Relaxed surfaces of MgMnSc4Te8 (F-43m)

Miller indices refer to the conventional cell with roughly a = 12.1 Å. A slab's termination, or an adsorbate's site, needn't be the most stable one. Unless it was free, the lattice is the bulk crystal's, which may come from another functional.

A (310) slab (4 Mg, 4 Mn, 16 Sc and 32 Te atoms, net moment 20 μB), relaxed in RPBE with the first 22 atoms held:
56
Lattice="12.2294 0 0 0 19.3363 0 0 0 22.7596" pbc="T T F"
Te 4.657 0.922 10.323
Te 10.602 10.572 10.288
Sc 7.639 0.964 10.407
Mg 6.115 5.801 10.413
Sc 7.639 10.638 10.418
Mn 9.172 15.469 10.413
Te 10.602 1.029 10.538
Te 4.657 10.68 10.503
Te 1.458 3.957 11.335
Te 1.628 13.66 11.317
Te 7.742 3.742 11.442
Sc 10.705 3.873 11.377
Te 7.572 13.446 11.425
Sc 4.59 13.53 11.383
Te 4.487 16.373 12.222
Mn 3.057 1.934 12.347
Te 10.772 6.723 12.257
Sc 1.524 6.765 12.341
Mg 0 11.602 12.347
Sc 1.524 16.439 12.352
Te 10.772 16.481 12.436
Te 4.487 6.83 12.472
Te 1.96 2.314 7.497
Te 7.29 1.897 7.696
Sc 4.741 2.766 8.21
Te 4.347 5.687 8.203
Te 4.244 14.486 8.511
Te 10.813 14.536 8.464
Te 10.781 4.945 8.552
Sc 1.437 4.884 8.668
Sc 1.29 14.86 8.806
Te 7.708 8.026 9.217
Te 1.685 17.55 9.393
Te 1.302 7.758 9.535
Sc 10.561 7.599 9.623
Sc 4.583 17.131 9.553
Te 7.478 17.426 9.675
Mg 1.245 0.969 10.001
Mn 3.959 7.959 10
Mn 10.073 9.444 12.76
Mg 7.36 16.434 12.758
Sc 4.447 9.803 13.137
Te 1.364 19.313 13.085
Sc 10.697 0.272 13.207
Te 7.417 9.645 13.225
Te 7.8 19.189 13.367
Te 1.593 9.377 13.542
Sc 7.405 2.543 13.953
Sc 7.552 12.519 14.091
Te 10.359 2.916 14.249
Te 4.667 12.458 14.208
Te 4.698 2.867 14.296
Sc 10.856 14.637 14.55
Te 10.461 11.716 14.557
Te 1.176 15.506 15.063
Te 8.075 15.089 15.263

A (310) slab with N added as an adsorbate (4 Mg, 4 Mn, 1 N, 16 Sc and 32 Te atoms, net moment 17 μB), relaxed in RPBE with the first 31 atoms held:
57
Lattice="12.2294 0 0 0 19.3363 0 0 0 22.7596" pbc="T T F"
Te 1.96 2.314 6.247
Te 7.29 1.897 6.446
Sc 4.741 2.766 6.96
Te 4.347 5.687 6.953
Te 10.813 14.536 7.214
Te 10.781 4.945 7.302
Te 4.244 14.486 7.261
Sc 1.437 4.884 7.418
Sc 1.29 14.86 7.556
Te 7.708 8.026 7.967
Te 1.685 17.55 8.143
Te 1.302 7.758 8.285
Sc 4.583 17.131 8.303
Sc 10.561 7.599 8.373
Te 7.478 17.426 8.425
Mn 3.959 7.959 8.75
Mg 1.245 0.969 8.751
Te 10.602 10.572 9.038
Te 4.657 0.922 9.073
Sc 7.639 0.964 9.157
Mg 6.115 5.801 9.163
Sc 7.639 10.638 9.168
Mn 9.172 15.469 9.163
Te 10.602 1.029 9.288
Te 4.657 10.68 9.253
Sc 10.705 3.873 10.127
Te 1.458 3.957 10.085
Sc 4.59 13.53 10.133
Te 1.628 13.66 10.067
Te 7.742 3.742 10.192
Te 7.572 13.446 10.175
Sc 1.45 6.832 10.93
Te 10.78 16.714 11.016
Mg 0.258 11.451 11.136
Te 4.482 16.275 11.079
Te 10.739 6.8 11.181
Te 4.419 6.87 11.231
Sc 1.506 16.451 11.326
Mn 10.08 9.52 11.519
Mg 7.316 16.509 11.486
Te 1.504 0.097 11.722
Mn 3.977 1.148 11.765
Sc 4.473 9.823 11.899
Sc 10.818 0.348 11.968
Te 7.424 9.651 11.981
Te 7.947 19.228 12.161
N 4.724 19.269 12.309
Te 1.658 9.336 12.42
Sc 7.568 2.576 12.732
Sc 7.579 12.517 12.834
Te 10.449 2.977 13.036
Te 4.697 12.471 12.977
Sc 10.792 14.714 13.055
Te 4.865 3.108 13.23
Te 10.519 11.793 13.226
Te 8.095 15.139 13.942
Te 1.016 15.569 13.947

A (310) slab with N added as an adsorbate (4 Mg, 4 Mn, 1 N, 16 Sc and 32 Te atoms, net moment 19 μB), relaxed in RPBE with the first 31 atoms held:
57
Lattice="12.2294 0 0 0 19.3363 0 0 0 22.7596" pbc="T T F"
Te 1.96 2.314 6.247
Te 7.29 1.897 6.446
Sc 4.741 2.766 6.96
Te 4.347 5.687 6.953
Te 10.813 14.536 7.214
Te 10.781 4.945 7.302
Te 4.244 14.486 7.261
Sc 1.437 4.884 7.418
Sc 1.29 14.86 7.556
Te 7.708 8.026 7.967
Te 1.685 17.55 8.143
Te 1.302 7.758 8.285
Sc 4.583 17.131 8.303
Sc 10.561 7.599 8.373
Te 7.478 17.426 8.425
Mn 3.959 7.959 8.75
Mg 1.245 0.969 8.751
Te 10.602 10.572 9.038
Te 4.657 0.922 9.073
Sc 7.639 0.964 9.157
Mg 6.115 5.801 9.163
Sc 7.639 10.638 9.168
Mn 9.172 15.469 9.163
Te 10.602 1.029 9.288
Te 4.657 10.68 9.253
Sc 10.705 3.873 10.127
Te 1.458 3.957 10.085
Sc 4.59 13.53 10.133
Te 1.628 13.66 10.067
Te 7.742 3.742 10.192
Te 7.572 13.446 10.175
N 1.47 0.783 10.916
Sc 1.451 6.865 10.944
Te 10.821 16.759 10.956
Mg 0.254 11.447 11.102
Te 4.483 16.308 11.079
Sc 1.545 16.509 11.124
Mn 3.032 1.738 11.173
Te 10.749 6.829 11.188
Te 4.416 6.875 11.241
Mg 7.318 16.627 11.437
Mn 10.085 9.519 11.515
Sc 11.941 0.508 11.742
Sc 4.469 9.813 11.894
Te 7.431 9.667 12.001
Te 7.812 19.282 12.002
Te 1.655 9.369 12.435
Sc 7.575 2.515 12.702
Sc 7.536 12.523 12.829
Te 4.733 2.799 12.916
Te 10.568 2.943 12.926
Sc 10.61 14.755 12.922
Te 4.672 12.475 12.979
Te 10.526 11.869 13.201
Te 1.505 18.124 13.49
Te 8.01 15.184 13.901
Te 0.981 15.412 13.977

A (310) slab with N added as an adsorbate (4 Mg, 4 Mn, 1 N, 16 Sc and 32 Te atoms, net moment 17 μB), relaxed in RPBE with the first 31 atoms held:
57
Lattice="12.2294 0 0 0 19.3363 0 0 0 22.7596" pbc="T T F"
Te 1.96 2.314 6.247
Te 7.29 1.897 6.446
Sc 4.741 2.766 6.96
Te 4.347 5.687 6.953
Te 10.813 14.536 7.214
Te 10.781 4.945 7.302
Te 4.244 14.486 7.261
Sc 1.437 4.884 7.418
Sc 1.29 14.86 7.556
Te 7.708 8.026 7.967
Te 1.685 17.55 8.143
Te 1.302 7.758 8.285
Sc 4.583 17.131 8.303
Sc 10.561 7.599 8.373
Te 7.478 17.426 8.425
Mn 3.959 7.959 8.75
Mg 1.245 0.969 8.751
Te 10.602 10.572 9.038
Te 4.657 0.922 9.073
Sc 7.639 0.964 9.157
Mg 6.115 5.801 9.163
Sc 7.639 10.638 9.168
Mn 9.172 15.469 9.163
Te 10.602 1.029 9.288
Te 4.657 10.68 9.253
Sc 10.705 3.873 10.127
Te 1.458 3.957 10.085
Sc 4.59 13.53 10.133
Te 1.628 13.66 10.067
Te 7.742 3.742 10.192
Te 7.572 13.446 10.175
Te 10.806 16.728 10.939
Te 4.534 16.338 11.087
Te 10.736 6.823 11.219
Te 4.374 6.973 11.228
Sc 1.255 7.898 11.213
Sc 1.568 16.49 11.246
Mn 3.261 2.082 11.285
N 0.247 9.653 11.28
Mn 10.745 9.661 11.456
Mg 7.375 16.438 11.548
Te 1.456 0.059 11.858
Te 7.818 9.68 11.946
Sc 10.768 0.338 11.966
Sc 4.882 9.816 11.966
Mg 1.076 11.43 11.964
Te 7.845 19.215 12.124
Sc 7.534 2.564 12.72
Sc 7.727 12.508 12.831
Sc 10.899 14.661 12.897
Te 10.413 2.965 13.033
Te 4.885 12.575 12.961
Te 4.825 3.001 13.242
Te 10.674 11.754 13.268
Te 2.476 9.467 13.475
Te 1.081 15.534 13.866
Te 8.28 15.121 13.959

A (310) slab with N added as an adsorbate (4 Mg, 4 Mn, 1 N, 16 Sc and 32 Te atoms, net moment 19 μB), relaxed in RPBE with the first 31 atoms held:
57
Lattice="12.2294 0 0 0 19.3363 0 0 0 22.7596" pbc="T T F"
Te 1.96 2.314 6.247
Te 7.29 1.897 6.446
Sc 4.741 2.766 6.96
Te 4.347 5.687 6.953
Te 10.813 14.536 7.214
Te 10.781 4.945 7.302
Te 4.244 14.486 7.261
Sc 1.437 4.884 7.418
Sc 1.29 14.86 7.556
Te 7.708 8.026 7.967
Te 1.685 17.55 8.143
Te 1.302 7.758 8.285
Sc 4.583 17.131 8.303
Sc 10.561 7.599 8.373
Te 7.478 17.426 8.425
Mn 3.959 7.959 8.75
Mg 1.245 0.969 8.751
Te 10.602 10.572 9.038
Te 4.657 0.922 9.073
Sc 7.639 0.964 9.157
Mg 6.115 5.801 9.163
Sc 7.639 10.638 9.168
Mn 9.172 15.469 9.163
Te 10.602 1.029 9.288
Te 4.657 10.68 9.253
Sc 10.705 3.873 10.127
Te 1.458 3.957 10.085
Sc 4.59 13.53 10.133
Te 1.628 13.66 10.067
Te 7.742 3.742 10.192
Te 7.572 13.446 10.175
Te 10.744 16.721 10.895
Sc 1.512 6.972 10.972
Te 4.417 16.347 11.098
Te 10.767 6.811 11.184
Te 4.423 6.962 11.222
Mg 0.161 11.506 11.169
Sc 1.478 16.523 11.157
Mn 3.389 2.023 11.366
Mg 7.235 16.553 11.438
Mn 9.993 9.532 11.523
Te 1.438 0.074 11.797
Sc 10.749 0.357 11.981
Te 7.333 9.699 11.996
Sc 4.448 10.366 12.023
N 4.951 12.449 12.014
Te 7.843 19.255 12.129
Te 1.657 9.469 12.4
Sc 7.51 2.606 12.741
Sc 6.923 12.563 12.8
Sc 10.311 14.547 12.801
Te 10.428 2.977 13.03
Te 10.417 11.759 13.228
Te 4.857 2.983 13.366
Te 0.41 15.835 13.744
Te 7.803 15.187 13.893
Te 4.426 12.337 14.102

A (310) slab (4 Mg, 4 Mn, 16 Sc and 32 Te atoms, net moment 20 μB), relaxed in RPBE with the first 31 atoms held:
56
Lattice="12.2294 0 0 0 19.3363 0 0 0 22.7596" pbc="T T F"
Te 1.96 2.314 6.247
Te 7.29 1.897 6.446
Sc 4.741 2.766 6.96
Te 4.347 5.687 6.953
Te 10.813 14.536 7.214
Te 10.781 4.945 7.302
Te 4.244 14.486 7.261
Sc 1.437 4.884 7.418
Sc 1.29 14.86 7.556
Te 7.708 8.026 7.967
Te 1.685 17.55 8.143
Te 1.302 7.758 8.285
Sc 4.583 17.131 8.303
Sc 10.561 7.599 8.373
Te 7.478 17.426 8.425
Mn 3.959 7.959 8.75
Mg 1.245 0.969 8.751
Te 10.602 10.572 9.038
Te 4.657 0.922 9.073
Sc 7.639 0.964 9.157
Mg 6.115 5.801 9.163
Sc 7.639 10.638 9.168
Mn 9.172 15.469 9.163
Te 10.602 1.029 9.288
Te 4.657 10.68 9.253
Sc 10.705 3.873 10.127
Te 1.458 3.957 10.085
Sc 4.59 13.53 10.133
Te 1.628 13.66 10.067
Te 7.742 3.742 10.192
Te 7.572 13.446 10.175
Sc 1.458 6.904 10.955
Te 10.751 16.701 11.032
Mg 0.246 11.47 11.137
Te 4.483 16.312 11.092
Te 10.751 6.8 11.183
Te 4.413 6.868 11.235
Sc 1.495 16.486 11.321
Mn 3.432 1.981 11.404
Mn 10.081 9.524 11.522
Mg 7.331 16.499 11.495
Te 1.449 0.082 11.82
Sc 4.486 9.826 11.9
Sc 10.765 0.33 11.969
Te 7.426 9.644 11.979
Te 7.844 19.24 12.133
Te 1.664 9.371 12.44
Sc 7.525 2.59 12.741
Sc 7.579 12.514 12.835
Te 10.435 2.974 13.017
Te 4.697 12.468 12.981
Sc 10.788 14.711 13.072
Te 10.516 11.782 13.234
Te 4.879 3.026 13.378
Te 1.022 15.556 13.935
Te 8.086 15.122 13.959
